Relaxed structures from a DFT study of a vacancy of Ga in GaAs (F-43m)

They can include metastable forms and reference structures, such as a clean host or a free molecule. Learned potentials proposed many of the starting structures, and made any amorphous part.

A periodic cell (As108Ga107, charge -3), relaxed in HSE06:
215
Lattice="0 0 -17.0037 17.0042 0 0 0 -17.0043 0" pbc="T T T"
Ga 5.659 -11.345 -16.998
Ga 11.345 -5.659 -16.998
Ga 2.759 -14.245 -16.914
Ga 14.245 -2.759 -16.914
As 1.247 -15.743 -15.757
As 15.743 -1.247 -15.757
As 7.076 -15.589 -15.591
As 12.792 -15.594 -15.592
As 4.241 -12.761 -15.595
As 9.925 -12.759 -15.587
As 15.594 -12.792 -15.592
As 1.414 -9.926 -15.59
As 7.084 -9.919 -15.588
As 12.759 -9.925 -15.587
As 4.243 -7.076 -15.589
As 9.919 -7.084 -15.588
As 15.589 -7.076 -15.59
As 1.406 -4.205 -15.598
As 7.076 -4.243 -15.589
As 12.761 -4.241 -15.595
As 4.206 -1.406 -15.598
As 9.926 -1.414 -15.59
Ga 2.752 -16.909 -14.252
Ga 16.91 -2.751 -14.252
Ga 0.09 -14.245 -14.245
Ga 5.655 -14.169 -14.17
Ga 11.364 -14.193 -14.192
Ga 14.193 -11.364 -14.192
Ga 2.834 -11.348 -14.17
Ga 8.505 -11.341 -14.175
Ga -0.001 -8.501 -14.177
Ga 5.661 -8.497 -14.176
Ga 11.341 -8.505 -14.175
Ga 8.497 -5.661 -14.176
Ga 14.169 -5.655 -14.17
Ga 2.807 -5.636 -14.197
Ga 5.636 -2.807 -14.197
Ga 11.348 -2.834 -14.17
Ga 14.245 -0.09 -14.245
Ga 8.501 0.001 -14.177
As 4.238 -15.594 -12.766
As 9.924 -15.587 -12.759
As 15.593 -15.593 -12.794
As 1.409 -12.761 -12.763
As 7.086 -12.753 -12.754
As 12.76 -12.76 -12.76
As 4.249 -9.916 -12.755
As 9.921 -9.921 -12.754
As 15.587 -9.924 -12.759
As 1.415 -7.076 -12.761
As 7.081 -7.081 -12.756
As 12.754 -7.086 -12.754
As 4.24 -4.24 -12.763
As 9.916 -4.249 -12.755
As 15.594 -4.237 -12.767
As 1.406 -1.406 -12.798
As 7.076 -1.415 -12.761
As 12.761 -1.408 -12.763
Ga 14.193 -14.193 -11.363
Ga 2.807 -2.807 -11.368
Ga -0.001 0.002 -11.373
Ga 5.656 -16.995 -11.348
Ga 2.834 -14.169 -11.349
Ga 8.505 -14.174 -11.341
Ga 0.006 -11.345 -11.345
Ga 5.666 -11.337 -11.339
Ga 11.345 -11.345 -11.344
Ga 2.828 -8.496 -11.343
Ga 8.501 -8.501 -11.34
Ga 14.174 -8.505 -11.341
Ga 5.657 -5.656 -11.348
Ga 11.337 -5.665 -11.339
Ga 16.995 -5.656 -11.348
Ga 8.497 -2.828 -11.343
Ga 14.169 -2.834 -11.349
Ga 11.345 -0.006 -11.345
As 1.413 -15.589 -9.928
As 7.083 -15.588 -9.921
As 12.759 -15.588 -9.925
As 4.25 -12.753 -9.918
As 9.922 -12.755 -9.92
As 15.588 -12.759 -9.925
As 1.416 -9.918 -9.92
As 7.085 -9.919 -9.919
As 12.755 -9.922 -9.92
As 4.248 -7.081 -9.923
As 9.919 -7.085 -9.919
As 15.588 -7.083 -9.921
As 1.415 -4.243 -9.928
As 7.081 -4.248 -9.923
As 12.754 -4.249 -9.918
As 4.243 -1.415 -9.928
As 9.919 -1.416 -9.92
As 15.589 -1.413 -9.928
Ga 0 -14.178 -8.501
Ga 5.663 -14.174 -8.499
Ga 11.343 -14.175 -8.503
Ga 2.829 -11.341 -8.499
Ga 8.503 -11.34 -8.502
Ga 14.175 -11.343 -8.503
Ga -0.001 -8.502 -8.501
Ga 5.664 -8.501 -8.503
Ga 11.34 -8.502 -8.502
Ga 2.828 -5.661 -8.507
Ga 8.501 -5.664 -8.503
Ga 14.174 -5.663 -8.499
Ga -0.001 -2.826 -8.503
Ga 5.661 -2.827 -8.507
Ga 11.341 -2.829 -8.499
Ga 2.826 0.001 -8.503
Ga 8.503 0.002 -8.501
Ga 14.178 0 -8.501
As 4.245 -15.587 -7.08
As 9.922 -15.589 -7.082
As 15.591 -15.591 -7.076
As 1.417 -12.759 -7.079
As 7.084 -12.755 -7.082
As 12.757 -12.757 -7.083
As 4.25 -9.921 -7.083
As 9.92 -9.92 -7.084
As 15.589 -9.922 -7.082
As 1.416 -7.084 -7.085
As 7.085 -7.085 -7.085
As 12.755 -7.084 -7.082
As 4.249 -4.249 -7.088
As 9.921 -4.25 -7.083
As 15.587 -4.245 -7.08
As 1.414 -1.414 -7.078
As 7.084 -1.416 -7.085
As 12.759 -1.417 -7.079
Ga 11.35 -16.998 -5.654
Ga 8.501 -14.175 -5.661
Ga 14.173 -14.173 -5.65
Ga 5.66 -11.345 -5.659
Ga 11.34 -11.34 -5.664
Ga 16.997 -11.35 -5.654
Ga 2.829 -8.505 -5.663
Ga 8.503 -8.502 -5.664
Ga 14.175 -8.501 -5.661
Ga 0.006 -5.659 -5.659
Ga 5.666 -5.665 -5.667
Ga 11.345 -5.66 -5.659
Ga 2.834 -2.834 -5.656
Ga 8.505 -2.829 -5.663
Ga 5.659 -0.006 -5.659
Ga 2.812 -14.193 -5.641
Ga 14.193 -2.812 -5.641
Ga 0.001 -0.001 -5.631
As 4.25 -7.086 -4.251
As 7.086 -4.25 -4.251
As 1.412 -15.594 -4.212
As 7.079 -15.588 -4.245
As 12.77 -15.6 -4.234
As 4.244 -12.76 -4.244
As 9.921 -12.757 -4.247
As 15.6 -12.77 -4.234
As 1.417 -9.925 -4.245
As 7.084 -9.922 -4.249
As 12.757 -9.921 -4.247
As 9.922 -7.084 -4.249
As 15.588 -7.079 -4.245
As 1.409 -4.241 -4.243
As 12.76 -4.244 -4.244
As 4.241 -1.409 -4.243
As 9.925 -1.417 -4.245
As 15.594 -1.412 -4.212
Ga 5.641 -14.193 -2.811
Ga 11.354 -14.173 -2.831
Ga 2.812 -11.364 -2.811
Ga 14.173 -11.354 -2.831
Ga 8.501 -11.343 -2.829
Ga 0 -8.503 -2.826
Ga 5.663 -8.505 -2.83
Ga 11.343 -8.501 -2.829
Ga 2.834 -5.655 -2.835
Ga 8.505 -5.663 -2.83
Ga 14.193 -5.641 -2.811
Ga 0.09 -2.759 -2.759
Ga 5.655 -2.834 -2.835
Ga 11.364 -2.812 -2.811
Ga 2.759 -0.09 -2.759
Ga 8.503 0 -2.826
Ga 14.255 -16.92 -2.749
Ga 16.92 -14.255 -2.749
As 4.21 -15.593 -1.412
As 9.928 -15.591 -1.413
As 1.412 -12.792 -1.41
As 7.079 -12.759 -1.417
As 12.77 -12.77 -1.404
As 4.245 -9.924 -1.417
As 9.922 -9.922 -1.415
As 15.591 -9.928 -1.413
As 1.413 -7.076 -1.415
As 7.084 -7.083 -1.416
As 12.759 -7.079 -1.417
As 4.238 -4.238 -1.41
As 9.924 -4.245 -1.417
As 15.593 -4.21 -1.412
As 7.076 -1.413 -1.415
As 12.792 -1.412 -1.41
As 1.247 -1.247 -1.261
As 15.766 -15.766 -1.239
Ga 14.255 -14.255 -0.084
Ga 2.752 -2.752 -0.095
Ga 8.503 -14.178 0
Ga 0.001 -11.373 0.001
Ga 11.35 -11.35 -0.007
Ga 2.826 -8.501 -0.001
Ga 8.503 -8.503 -0.001
Ga 14.178 -8.503 0
Ga 5.656 -5.656 -0.01
Ga -0.001 -5.631 -0.001
Ga 8.501 -2.826 -0.001
Ga 5.631 0.001 -0.001
Ga 11.373 -0.001 0.001

A periodic cell (As108Ga107, charge -2, net moment 1 μB), relaxed in HSE06:
215
Lattice="0 0 -17.0037 17.0042 0 0 0 -17.0043 0" pbc="T T T"
Ga 0.003 -5.634 -17.001
Ga 11.355 -5.648 -16.997
Ga 11.368 0.001 -17
Ga 14.264 -2.735 -16.921
As 15.767 -1.223 -15.722
As 1.38 -15.628 -15.624
As 7.084 -15.592 -15.593
As 12.787 -15.592 -15.59
As 4.228 -12.777 -15.602
As 9.924 -12.759 -15.588
As 15.562 -12.772 -15.612
As 1.41 -9.92 -15.594
As 7.078 -9.925 -15.591
As 12.753 -9.92 -15.59
As 4.243 -7.078 -15.59
As 9.923 -7.081 -15.591
As 15.588 -7.075 -15.591
As 7.083 -4.251 -15.59
As 1.41 -4.21 -15.594
As 12.778 -4.224 -15.595
As 4.233 -1.438 -15.61
As 9.927 -1.416 -15.59
Ga 5.656 -14.181 -14.181
Ga 11.358 -14.192 -14.191
Ga 16.97 -14.21 -14.207
Ga 2.821 -11.351 -14.183
Ga 14.175 -11.35 -14.184
Ga 8.5 -11.345 -14.178
Ga 5.657 -8.503 -14.179
Ga 11.337 -8.504 -14.174
Ga 17 -8.498 -14.176
Ga 8.499 -5.668 -14.174
Ga 14.167 -5.656 -14.17
Ga 2.81 -5.642 -14.194
Ga 5.655 -2.827 -14.185
Ga 11.345 -2.838 -14.169
Ga 16.908 -2.771 -14.244
Ga 14.222 -0.094 -14.238
Ga 2.802 -0.023 -14.202
Ga 8.505 -0.004 -14.175
As 4.234 -15.599 -12.77
As 9.923 -15.588 -12.759
As 15.561 -15.61 -12.768
As 1.402 -12.777 -12.776
As 7.077 -12.76 -12.76
As 12.753 -12.758 -12.758
As 4.242 -9.928 -12.762
As 9.915 -9.923 -12.757
As 15.583 -9.922 -12.76
As 1.414 -7.078 -12.761
As 7.079 -7.089 -12.758
As 12.751 -7.086 -12.755
As 9.916 -4.254 -12.755
As 4.244 -4.249 -12.76
As 15.59 -4.245 -12.761
As 1.394 -1.438 -12.771
As 7.082 -1.42 -12.759
As 12.753 -1.415 -12.757
Ga 0 0 -11.357
Ga 2.823 -14.181 -11.348
Ga 8.5 -14.177 -11.344
Ga 14.174 -14.183 -11.346
Ga 5.661 -11.342 -11.343
Ga 11.338 -11.343 -11.342
Ga 16.998 -11.349 -11.348
Ga 2.825 -8.503 -11.347
Ga 8.499 -8.504 -11.34
Ga 14.17 -8.503 -11.338
Ga 5.66 -5.666 -11.344
Ga 11.337 -5.667 -11.336
Ga 16.996 -5.661 -11.345
Ga 2.819 -2.827 -11.349
Ga 8.501 -2.834 -11.338
Ga 14.167 -2.837 -11.346
Ga 5.659 -0.004 -11.345
Ga 11.341 -0.006 -11.342
As 1.411 -15.592 -9.92
As 7.081 -15.591 -9.923
As 12.752 -15.59 -9.919
As 4.244 -12.76 -9.927
As 9.916 -12.757 -9.923
As 15.583 -12.758 -9.921
As 1.413 -9.925 -9.926
As 7.081 -9.923 -9.923
As 12.751 -9.921 -9.921
As 4.246 -7.089 -9.925
As 9.917 -7.087 -9.92
As 15.586 -7.083 -9.919
As 1.414 -4.251 -9.921
As 7.082 -4.253 -9.922
As 12.753 -4.251 -9.915
As 4.245 -1.42 -9.923
As 9.92 -1.418 -9.918
As 15.587 -1.417 -9.926
Ga 5.66 -14.177 -8.504
Ga 11.336 -14.174 -8.502
Ga 17 -14.176 -8.497
Ga 2.826 -11.345 -8.504
Ga 8.5 -11.34 -8.504
Ga 14.17 -11.338 -8.5
Ga 5.664 -8.504 -8.505
Ga 11.338 -8.501 -8.501
Ga 17 -8.502 -8.501
Ga 2.83 -5.668 -8.505
Ga 8.503 -5.666 -8.501
Ga 14.174 -5.662 -8.495
Ga 0 -2.828 -8.5
Ga 5.666 -2.834 -8.503
Ga 11.343 -2.83 -8.495
Ga 2.829 -0.004 -8.499
Ga 8.504 -0.002 -8.501
Ga 14.177 0 -8.499
As 4.245 -15.588 -7.081
As 9.924 -15.592 -7.08
As 15.589 -15.591 -7.076
As 1.416 -12.759 -7.08
As 7.081 -12.757 -7.088
As 12.752 -12.755 -7.085
As 4.247 -9.923 -7.089
As 9.918 -9.92 -7.086
As 15.587 -9.919 -7.081
As 1.413 -7.081 -7.081
As 7.084 -7.087 -7.087
As 12.755 -7.082 -7.081
As 4.249 -4.254 -7.088
As 9.922 -4.25 -7.082
As 15.588 -4.242 -7.075
As 1.414 -1.416 -7.078
As 7.086 -1.418 -7.084
As 12.762 -1.416 -7.074
Ga 8.502 -14.174 -5.668
Ga 14.168 -14.171 -5.655
Ga 5.662 -11.343 -5.666
Ga 11.339 -11.336 -5.666
Ga 16.997 -11.347 -5.659
Ga 2.83 -8.504 -5.668
Ga 8.503 -8.501 -5.666
Ga 14.175 -8.495 -5.659
Ga 5.668 -5.667 -5.667
Ga 11.346 -5.659 -5.658
Ga 2.835 -2.838 -5.659
Ga 8.509 -2.83 -5.661
Ga 5.662 -0.006 -5.663
Ga 11.355 -16.997 -5.649
Ga 2.813 -14.192 -5.647
Ga 0.007 -5.648 -5.648
Ga 14.195 -2.809 -5.636
Ga 0.003 0.001 -5.636
As 7.086 -15.59 -4.252
As 4.246 -12.758 -4.252
As 9.919 -12.755 -4.252
As 1.414 -9.92 -4.251
As 7.083 -9.921 -4.253
As 4.249 -7.086 -4.253
As 7.089 -4.251 -4.251
As 4.247 -1.415 -4.251
As 1.413 -15.592 -4.217
As 12.778 -15.597 -4.226
As 15.593 -12.764 -4.243
As 12.756 -9.917 -4.249
As 9.923 -7.082 -4.25
As 15.589 -7.073 -4.241
As 1.409 -4.223 -4.225
As 12.763 -4.241 -4.241
As 9.93 -1.416 -4.242
As 15.599 -1.402 -4.207
Ga 16.908 -14.254 -2.772
Ga 5.658 -14.183 -2.83
Ga 11.349 -14.171 -2.836
Ga 2.82 -11.35 -2.829
Ga 14.169 -11.351 -2.835
Ga 8.504 -11.338 -2.834
Ga 0 -8.5 -2.827
Ga 5.666 -8.502 -2.834
Ga 11.345 -8.495 -2.829
Ga 2.834 -5.656 -2.837
Ga 8.509 -5.662 -2.83
Ga 14.196 -5.633 -2.808
Ga 5.658 -2.837 -2.837
Ga 11.369 -2.809 -2.809
Ga 2.767 -0.094 -2.783
Ga 8.505 0 -2.828
Ga 14.264 -16.917 -2.74
Ga 0.082 -2.735 -2.739
As 4.236 -15.61 -1.444
As 9.928 -15.591 -1.415
As 1.392 -12.772 -1.442
As 7.084 -12.758 -1.421
As 12.761 -12.764 -1.411
As 4.244 -9.922 -1.421
As 9.923 -9.919 -1.417
As 15.587 -9.926 -1.417
As 1.413 -7.075 -1.416
As 7.085 -7.083 -1.418
As 12.763 -7.073 -1.416
As 4.243 -4.245 -1.414
As 9.929 -4.242 -1.416
As 15.602 -4.201 -1.402
As 7.078 -1.417 -1.418
As 12.798 -1.402 -1.405
As 15.778 -15.745 -1.226
As 1.282 -1.223 -1.237
Ga 14.232 -14.254 -0.096
Ga 2.76 -2.772 -0.095
Ga 2.797 -14.21 -0.034
Ga 8.507 -14.176 -0.004
Ga 0 -11.36 0
Ga 5.657 -11.348 -0.007
Ga 11.345 -11.347 -0.007
Ga 2.828 -8.498 -0.005
Ga 8.503 -8.502 -0.004
Ga 14.177 -8.5 0
Ga 5.659 -5.661 -0.008
Ga 8.504 -2.828 0
Ga 5.647 0 0

A periodic cell (As108Ga107, net moment 3 μB), relaxed in HSE06:
215
Lattice="0 0 -17.0037 17.0042 0 0 0 -17.0043 0" pbc="T T T"
Ga 2.794 -14.218 -16.992
Ga 8.502 -14.174 -17.001
Ga 14.19 -14.19 -16.984
Ga 11.344 -11.344 -17
Ga 14.174 -8.502 -17.001
Ga 0.003 -5.66 -17.001
Ga 5.657 -5.657 -17.002
Ga 14.218 -2.795 -16.993
Ga 5.659 -0.003 -17.001
As 1.318 -15.688 -15.686
As 15.686 -1.321 -15.684
As 7.083 -15.59 -15.587
As 12.757 -15.593 -15.579
As 4.233 -12.773 -15.588
As 9.921 -12.757 -15.586
As 15.593 -12.757 -15.578
As 1.416 -9.921 -15.588
As 7.08 -9.925 -15.587
As 12.757 -9.921 -15.586
As 4.249 -7.083 -15.586
As 9.925 -7.08 -15.587
As 15.59 -7.083 -15.587
As 1.418 -4.242 -15.586
As 7.083 -4.248 -15.586
As 12.773 -4.233 -15.588
As 4.242 -1.417 -15.586
As 9.921 -1.416 -15.588
Ga 2.79 -16.99 -14.214
Ga 0.012 -14.218 -14.209
Ga 5.662 -14.175 -14.172
Ga 11.339 -14.173 -14.168
Ga 2.831 -11.343 -14.173
Ga 8.503 -11.339 -14.171
Ga 14.173 -11.339 -14.168
Ga 0.002 -8.502 -14.171
Ga 5.666 -8.502 -14.172
Ga 11.339 -8.502 -14.171
Ga 2.831 -5.662 -14.173
Ga 8.502 -5.666 -14.172
Ga 14.175 -5.662 -14.172
Ga 5.662 -2.831 -14.173
Ga 11.344 -2.831 -14.173
Ga 16.991 -2.791 -14.213
Ga 8.502 -0.001 -14.171
Ga 14.218 -0.011 -14.209
As 4.233 -15.591 -12.771
As 9.92 -15.589 -12.753
As 15.589 -15.588 -12.756
As 1.416 -12.773 -12.771
As 7.083 -12.756 -12.754
As 12.754 -12.754 -12.752
As 4.249 -9.922 -12.755
As 9.92 -9.919 -12.753
As 15.589 -9.92 -12.753
As 1.418 -7.083 -12.755
As 7.085 -7.085 -12.754
As 12.756 -7.083 -12.754
As 4.251 -4.25 -12.753
As 9.922 -4.249 -12.755
As 15.591 -4.233 -12.771
As 1.418 -1.417 -12.762
As 7.083 -1.417 -12.756
As 12.773 -1.416 -12.771
Ga 11.349 -17.002 -11.346
Ga 2.832 -14.175 -11.342
Ga 8.502 -14.173 -11.335
Ga 14.173 -14.173 -11.338
Ga 5.667 -11.338 -11.337
Ga 11.337 -11.337 -11.335
Ga 17.002 -11.349 -11.346
Ga 2.832 -8.502 -11.338
Ga 8.502 -8.502 -11.337
Ga 14.173 -8.502 -11.335
Ga 0.002 -5.657 -11.347
Ga 5.667 -5.667 -11.337
Ga 11.338 -5.667 -11.337
Ga 2.831 -2.831 -11.342
Ga 8.502 -2.832 -11.338
Ga 14.176 -2.832 -11.342
Ga 0.003 -0.003 -11.345
Ga 5.657 -0.002 -11.347
As 1.417 -15.59 -9.921
As 7.08 -15.591 -9.924
As 12.757 -15.588 -9.919
As 4.25 -12.756 -9.921
As 9.92 -12.755 -9.918
As 15.589 -12.756 -9.919
As 1.417 -9.925 -9.924
As 7.085 -9.92 -9.919
As 12.755 -9.92 -9.918
As 4.25 -7.085 -9.919
As 9.92 -7.085 -9.919
As 15.591 -7.08 -9.924
As 7.085 -4.25 -9.919
As 1.418 -4.248 -9.921
As 12.756 -4.25 -9.921
As 4.248 -1.417 -9.921
As 9.925 -1.417 -9.924
As 15.59 -1.416 -9.921
Ga 0.002 -14.174 -8.502
Ga 5.669 -14.173 -8.502
Ga 11.338 -14.173 -8.5
Ga 2.833 -11.339 -8.502
Ga 8.503 -11.338 -8.501
Ga 14.173 -11.338 -8.5
Ga -0.001 -8.502 -8.502
Ga 5.667 -8.502 -8.502
Ga 11.338 -8.503 -8.501
Ga 2.832 -5.666 -8.502
Ga 8.502 -5.667 -8.502
Ga 14.173 -5.669 -8.502
Ga 0.001 -2.833 -8.502
Ga 5.666 -2.832 -8.502
Ga 11.339 -2.833 -8.502
Ga 2.833 -0.001 -8.502
Ga 8.502 0.001 -8.502
Ga 14.174 -0.002 -8.502
As 4.251 -15.589 -7.084
As 9.924 -15.59 -7.081
As 15.59 -15.59 -7.084
As 1.418 -12.757 -7.083
As 7.086 -12.755 -7.084
As 12.757 -12.756 -7.081
As 4.251 -9.919 -7.085
As 9.921 -9.92 -7.084
As 15.59 -9.924 -7.081
As 1.417 -7.08 -7.079
As 7.085 -7.085 -7.084
As 12.755 -7.086 -7.084
As 9.92 -4.251 -7.085
As 15.589 -4.251 -7.085
As 4.249 -4.249 -7.082
As 1.416 -1.416 -7.083
As 7.08 -1.417 -7.079
As 12.757 -1.418 -7.083
Ga 5.658 -17.002 -5.655
Ga 2.836 -14.173 -5.665
Ga 8.504 -14.173 -5.666
Ga 14.176 -14.176 -5.663
Ga 0.004 -11.344 -5.66
Ga 5.669 -11.337 -5.667
Ga 11.339 -11.339 -5.666
Ga 2.833 -8.502 -5.665
Ga 8.503 -8.503 -5.667
Ga 14.173 -8.504 -5.666
Ga 5.667 -5.667 -5.666
Ga 11.337 -5.669 -5.667
Ga 17.002 -5.658 -5.655
Ga 2.831 -2.831 -5.661
Ga 8.502 -2.833 -5.665
Ga 14.173 -2.836 -5.665
Ga 0.001 0 -5.661
Ga 11.344 -0.004 -5.66
As 1.425 -15.593 -4.248
As 7.085 -15.588 -4.248
As 12.768 -15.59 -4.237
As 4.252 -12.754 -4.25
As 9.923 -12.756 -4.248
As 15.59 -12.767 -4.237
As 1.418 -9.921 -4.247
As 7.086 -9.92 -4.249
As 12.756 -9.923 -4.248
As 4.25 -7.083 -4.248
As 9.92 -7.086 -4.249
As 15.589 -7.085 -4.248
As 12.754 -4.252 -4.25
As 1.416 -4.233 -4.231
As 7.083 -4.25 -4.248
As 4.233 -1.416 -4.231
As 9.921 -1.418 -4.247
As 15.593 -1.425 -4.248
Ga 0.02 -14.19 -2.814
Ga 5.666 -14.173 -2.831
Ga 11.341 -14.176 -2.829
Ga 2.836 -11.339 -2.831
Ga 8.504 -11.338 -2.831
Ga 14.176 -11.341 -2.829
Ga 0.002 -8.502 -2.83
Ga 5.669 -8.502 -2.831
Ga 11.338 -8.504 -2.831
Ga 2.832 -5.662 -2.829
Ga 8.502 -5.669 -2.831
Ga 14.173 -5.666 -2.831
Ga 0.011 -2.795 -2.787
Ga 5.662 -2.832 -2.829
Ga 11.339 -2.836 -2.832
Ga 2.795 -0.011 -2.786
Ga 8.502 -0.002 -2.83
Ga 14.19 -0.02 -2.815
As 4.248 -15.588 -1.416
As 9.921 -15.59 -1.415
As 15.619 -15.619 -1.385
As 1.425 -12.757 -1.411
As 7.085 -12.756 -1.416
As 12.768 -12.767 -1.414
As 4.251 -9.92 -1.415
As 9.924 -9.924 -1.414
As 15.59 -9.921 -1.415
As 1.417 -7.083 -1.414
As 7.08 -7.08 -1.413
As 12.756 -7.085 -1.416
As 9.92 -4.251 -1.415
As 4.233 -4.233 -1.413
As 15.588 -4.248 -1.416
As 7.083 -1.416 -1.414
As 12.756 -1.425 -1.411
As 1.32 -1.32 -1.318
Ga 0.001 -11.343 0.001
Ga 5.658 -11.349 -0.002
Ga 2.833 -8.502 0.001
Ga 8.502 -8.502 -0.001
Ga 11.349 -5.658 -0.002
Ga 2.791 -2.791 -0.013
Ga 8.502 -2.833 0.001
Ga 11.343 0 0.001
